Relaxed structures: amorphous Co65P24Y11

A learned potential made each cell by melting and quenching, and DFT then relaxed it at 0 K.

A cell of the glass, with its volume free (Co65P24Y11), relaxed in r2SCAN:
100
Lattice="10.907 0 0 0 10.907 0 0 0 10.907" pbc="T T T"
Co 9.302 3.402 0.035
P 5.551 6.436 0.014
Co 4.795 10.127 0.176
Co 9.457 5.896 0.362
Co 6.535 4.504 0.679
Co 8.766 9.308 0.745
Co 3.522 1.36 0.816
Co 8.497 0.82 1.008
Co 2.543 9.853 0.971
Co 5.898 1.235 1.054
Co 4.244 3.645 1.358
P 9.91 7.638 1.556
Co -0.001 9.972 1.623
Co 6.638 10.029 1.611
Y 1.739 5.137 1.721
P 2.734 7.748 1.817
P 8.536 4.591 1.865
Co 4.479 6.087 1.909
Co 7.617 2.695 2.079
P 1.608 0.478 2.209
Co 4.687 8.689 2.291
Y 7.158 7.102 2.453
Y 10.53 2.502 2.611
Co 0.807 7.626 2.636
Co 4.413 0.058 2.732
Co 2.517 2.423 2.674
P 8.909 10.539 2.769
Co 9.789 5.961 2.906
Co 5.091 2.304 3.098
Co 6.173 4.423 3.086
Co 2.178 9.52 3.335
Co 7.015 0.733 3.366
Co 9.482 8.5 3.522
Co 3.604 4.387 3.688
Co 3.175 7.15 3.888
Co 10.809 10.773 3.865
Co 6.217 9.593 3.992
P 5.014 5.925 4.114
Co 8.65 4.252 4.242
P 7.063 2.758 4.345
P 0.518 8.757 4.458
Co 2.204 0.671 4.62
Co 8.936 1.722 4.715
P 3.545 2.508 4.726
Co 3.973 9.542 4.671
Y 0.715 5.776 4.946
P 8.923 6.429 4.859
Co 8.54 10.303 4.977
Co 4.856 0.771 5.106
Co 1.6 3.077 5.228
Co 5.335 7.71 5.156
Co 7.604 8.065 5.306
P 0.134 1.43 5.351
Co 6.829 5.612 5.427
Co 5.398 3.379 5.538
Co 10.036 8.106 6.003
Co 1.887 8.412 6.033
Co 6.965 1.097 6.074
Co 10.165 3.188 6.305
Co 0.161 10.327 6.3
Co 6.12 9.767 6.443
Co 7.833 3.215 6.535
Y 3.644 5.384 6.58
Co 3.083 10.607 6.606
P 4.006 8.47 6.666
Co 3.441 2.076 6.917
P 8.297 9.436 6.93
Co 9.282 0.742 7.035
P 1.154 3.938 7.16
P 6.313 4.691 7.322
Co 1.15 1.598 7.368
P 5.091 0.63 7.47
P 0.613 7.653 7.641
Y 9.326 5.811 7.732
Co 5.716 2.67 8.013
Y 6.173 7.431 8.043
Co 1.352 9.808 8.157
Co 2.832 7.783 8.332
Co 9.802 8.977 8.375
Co 1.323 5.673 8.493
Co 4.561 9.701 8.536
P 8.818 2.277 8.557
Co 10.611 3.439 8.773
Co 2.736 0.606 8.899
Co 7.634 4.089 8.992
Y 7.324 10.673 9.221
Co 5.257 4.947 9.303
P 3.377 6.028 9.364
Y 2.607 3.274 9.617
Co 4.887 1.075 9.687
P 8.497 8.06 9.845
P 2.836 9.5 9.793
Y 10.841 0.598 9.996
Co 7.568 6.144 10.098
P 5.374 3.053 10.328
P 0.16 4.881 10.274
Co 7.394 2.215 10.401
Y 0.701 7.841 10.406
Co 3.761 7.69 10.841
Co 6.439 8.426 10.773

A cell of the glass, with its volume free (Co65P24Y11), relaxed in r2SCAN:
100
Lattice="10.8756 0 0 0 10.8756 0 0 0 10.8756" pbc="T T T"
P 7.039 2.004 0.144
Y 0.627 1.381 0.33
Co 5.149 3.29 0.319
Co 5.674 0.238 0.409
P 2.23 9.864 0.505
Co 7.296 4.322 0.564
P 4.619 5.521 0.56
Co 8.396 8.003 0.674
Co 6.609 6.548 0.785
Co 0.08 9.394 0.826
P 2.59 3.321 1.108
Co 8.886 2.764 1.175
Co 3.437 1.039 1.261
Co 0.514 4.206 1.359
Co 9.172 5.749 1.553
Co 2.323 7.815 1.606
Co 6.127 8.968 1.733
Y 8.44 10.743 1.93
Co 3.893 9.554 1.988
Co 6.471 2.282 2.249
Co 2.981 5.311 2.194
Co 5.546 4.786 2.414
Co 0.558 6.517 2.393
P 9.825 8.142 2.37
Co 4.755 7.071 2.468
P 5.59 0.178 2.61
P 10.394 2.527 2.648
Co 1.639 2.233 2.848
Co 4.103 2.945 2.782
Co 7.785 4.481 2.932
Co 7.332 7.344 2.873
Y 1.181 9.83 3.412
Co 3.73 0.703 3.627
Co 8.399 2.201 3.724
Co 10.452 4.458 3.727
P 1.64 5.251 3.908
Co 9.146 6.386 3.861
Co 2.84 7.225 3.883
Co 5.995 3.465 4.314
Co 3.902 4.764 4.415
Co 6.289 6.007 4.458
Co 9.316 8.883 4.462
Co 6.382 1.141 4.593
Y 5.006 9.149 4.569
P 8.993 0.149 4.659
Co 10.646 1.856 4.709
P 1.979 1.364 4.784
Co 0.433 6.904 4.78
Co 1.609 3.532 5.187
Co 4.132 2.325 5.286
P 7.435 7.81 5.476
Y 8.245 4.269 5.643
Co 4.439 6.707 5.673
Co 2.237 8.519 5.811
Co 7.4 10.081 5.888
Co 2.942 10.732 6.013
Co 2.223 5.867 6.062
Co 9.326 6.999 6.115
P 0.023 8.59 6.094
Co 10.713 10.673 6.081
Co 8.612 1.433 6.34
Co 10.729 4.901 6.332
P 3.233 3.977 6.511
Co 5.462 4.572 6.57
Co 5.157 0.25 6.718
Co 6.154 2.385 6.739
Co 1.259 1.603 6.803
P 10.303 2.696 6.759
Co 5.829 8.459 7.212
Co 7.326 6.324 7.39
Co 0.542 6.985 7.496
Co 3.689 2.156 7.647
Co 3.334 7.558 7.566
P 7.187 0.592 7.684
P 3.92 9.649 7.787
P 5.245 6.495 7.892
P 9.474 5.976 7.978
Y 8.756 9 7.972
Co 3.632 5.075 8.321
Co 10.296 1.024 8.468
Y 1.27 9.603 8.524
Y 0.952 4.02 8.665
P 1.906 1.39 8.791
Y 8.089 3.273 8.767
P 5.109 3.504 8.786
Co 5.889 10.03 8.913
P 2.097 6.572 8.99
Co 5.644 1.509 9.181
Co 6.789 7.672 9.398
Co 5.918 5.355 9.617
Co 3.548 0.137 9.725
Co 7.961 0.437 9.785
Co 8.315 5.949 9.894
Co 3.202 2.666 10.021
P 9.876 10.312 10.086
Y 4.206 8.064 10.303
Y 10.831 7.014 10.534
P 7.029 9.44 10.647
P 9.772 4.325 10.753
Co 2.51 5.37 10.769

A cell of the glass, with its volume free (Co65P24Y11), relaxed in r2SCAN:
100
Lattice="10.854 0 0 0 10.854 0 0 0 10.854" pbc="T T T"
Co 0.343 0.845 0.192
Y 6.686 9.309 0.19
Co 5.73 4.752 0.285
Co 2.354 2.273 0.353
Co 2.624 7.161 0.478
Co 5.035 6.946 0.643
P 0.431 7.696 0.668
Co 10.253 9.671 0.839
Co 8.215 4.791 0.859
Co 6.817 1.09 1.173
Co 9.293 2.421 1.349
P 7.517 6.875 1.325
P 2.383 0.133 1.375
Co 3.931 9.189 1.394
P 3.867 3.373 1.556
Co 9.736 6.485 1.578
P 0.591 2.569 1.758
Co 4.347 1.141 1.869
Co 6.046 3.089 1.937
Co 8.707 10.847 2.053
Co 1.946 4.154 2.226
Co 3.828 5.692 2.183
Co 1.483 9.016 2.155
Co 1.24 6.4 2.417
Co 8.563 8.534 2.415
Co 0.469 0.508 2.528
Co 6.428 5.348 2.546
Co 10.402 4.446 2.588
P 8.17 3.797 2.771
Co 6.174 10.492 2.842
P 3.046 7.671 3.048
Y 5.91 7.859 3.439
Co 7.791 1.719 3.451
P 10.35 7.258 3.483
Co 8.56 5.921 3.613
Co 10.424 9.446 3.632
P 5.591 1.643 3.672
Co 4.027 3.099 3.769
P 9.742 0.82 3.947
P 4.894 5.145 4.122
Y 3.158 10.424 4.123
Co 2.667 5.483 4.258
Co 6.544 3.591 4.404
Co 8.127 10.206 4.372
Y 1.107 2.703 4.531
Co 1.408 7.812 4.518
Co 9.189 3.546 4.634
Co 0.06 5.584 4.863
P 6.073 9.935 5.229
Co 6.516 5.975 5.291
Co 6.466 1.292 5.669
P 8.53 5.305 5.665
Co 10.59 10.704 5.723
Co 8.942 1.644 5.926
P 3.418 1.845 5.907
Y 9.386 7.942 6.008
P 1.817 5.017 6.2
P 1.284 9.172 6.222
Y 3.719 7.359 6.351
Co 6.472 8.091 6.405
Co 7.491 3.63 6.678
Y 4.585 4.211 6.668
Co 8.017 10.347 6.698
Co 2.073 0.352 6.854
P 0.149 1.625 7.03
Co 1.054 7.005 7.066
Co 1.973 2.92 7.195
Y 10.286 4.279 7.412
Co 7.371 6 7.556
P 6.291 2.118 7.729
Y 4.963 10.296 7.728
Co 4.15 1.953 8.155
Co 2.304 9.171 8.209
Co 8.409 1.808 8.293
Co 2.414 5.18 8.286
Co 7.936 8.371 8.463
P 5.87 7.741 8.551
Y 10.515 10.15 8.589
P 9.327 6.666 8.766
Co 6.209 4.082 8.876
P 7.825 10.485 8.852
P 2.591 7.124 9.046
Co 0.593 2.168 9.102
Co 2.434 0.546 9.231
P 2.615 3.209 9.24
Co 4.679 6.033 9.236
Co 8.471 4.565 9.334
Co 0.476 7.553 9.356
Co 6.281 0.969 9.631
Co 4.138 8.524 9.835
P 9.558 2.675 10.008
Co 7.095 6.399 9.982
Co 4.802 2.596 10.528
Co 4.286 0.11 10.553
Co 8.722 0.638 10.569
Co 7.331 2.841 10.586
Co 9.137 7.879 10.642
Co 1.874 9.53 10.598
Co 3.333 4.753 10.723
Y 0.434 4.865 10.68

A cell of the glass, with its volume free (Co65P24Y11), relaxed in r2SCAN:
100
Lattice="10.8726 0 0 0 10.8726 0 0 0 10.8726" pbc="T T T"
Co 1.853 2.282 0.344
Co 6.025 1.128 0.47
Co 10.441 0.758 0.62
P 3.802 1.113 0.634
P 9.965 9.23 0.681
Y 4.489 3.744 0.849
Co 1.821 4.999 1.103
P 5.031 8.26 1.053
Y 1.808 9.958 1.117
P 8.401 4.891 1.245
Co 6.993 6.759 1.357
P 2.094 7.105 1.408
Co 4.112 6.371 1.803
Y 8.255 2.041 1.923
Y 7.254 9.66 1.881
Co 4.582 10.412 1.921
Co 10.409 4.134 2.331
P 1.768 3.386 2.439
Y 10.049 7.117 2.448
Co 0.396 1.714 2.585
Co 9.884 10.428 2.555
Co 3.102 1.649 2.858
Co 5.905 1.369 3.298
Co 5.111 8.215 3.268
Co 3.475 4.329 3.438
Co 2.529 7.534 3.496
P 7.394 7.532 3.612
Co 2.945 9.789 3.632
Y 6.94 4.647 3.671
Co 1.203 5.401 3.663
P 4.976 10.363 4.016
P 7.952 0.208 4.067
P 1.507 0.464 4.119
P 4.307 6.268 4.084
Co 0.63 9.264 4.121
Co 9.813 2.768 4.184
P 9.951 4.984 4.255
Co 9.001 9.061 4.303
P 4.55 2.669 4.443
Co 10.176 0.573 4.664
Co 6.671 9.3 4.927
Co 7.81 2.075 5.107
Co 8.633 6.471 5.108
P 1.167 7.389 5.138
Co 3.435 0.837 5.327
Co 6.077 6.918 5.303
Y 1.6 3.112 5.438
Co 4.925 4.664 5.55
Co 5.924 0.578 5.726
Co 2.689 5.887 5.71
Co 8.903 4.184 5.998
Co 10.157 8.079 5.952
Y 3.821 8.689 6.03
Co 0.121 5.656 6.074
Co 8.407 10.69 6.258
P 6.746 3.44 6.42
Co 9.732 1.997 6.641
Co 7.872 8.104 6.593
Co 7.116 5.575 6.839
Co 4.77 2.524 6.862
Y 0.671 10.551 6.901
P 6.4 9.776 7.184
P 3.679 4.589 7.299
P 2.88 1.436 7.36
Co 1.241 7.59 7.368
Co 4.937 6.411 7.533
Co 7.136 1.48 7.62
P 10.407 3.947 7.578
Co 4.611 0.131 7.818
Co 9.302 6.047 7.936
Co 1.516 4.891 7.955
P 9.99 8.193 8.098
Co 1.032 2.385 8.293
Co 8.172 3.663 8.319
P 3.078 7.298 8.424
Co 8.432 9.761 8.352
Co 7.005 7.178 8.471
Co 5.013 8.599 8.624
Co 9.513 1.057 8.735
Co 3.34 3.109 8.84
Co 5.758 4.357 8.771
Co 2.508 9.377 9.002
Co 5.298 1.993 9.345
Co 6.441 10.622 9.367
Co 2.858 0.762 9.475
Co 3.538 5.439 9.455
Co 10.658 9.705 9.56
P 0.721 0.778 9.699
P 7.675 1.827 9.859
P 1.866 4.167 10.028
Co 8.004 5.77 10.042
Y 0.658 6.832 9.996
Co 8.858 7.952 10.129
Co 5.571 6.314 10.282
Y 10.118 3.514 10.387
Co 6.645 8.51 10.355
Co 4.456 10.035 10.422
Co 3.459 7.722 10.58
Co 8.479 10.725 10.593
Co 7.073 3.711 10.71
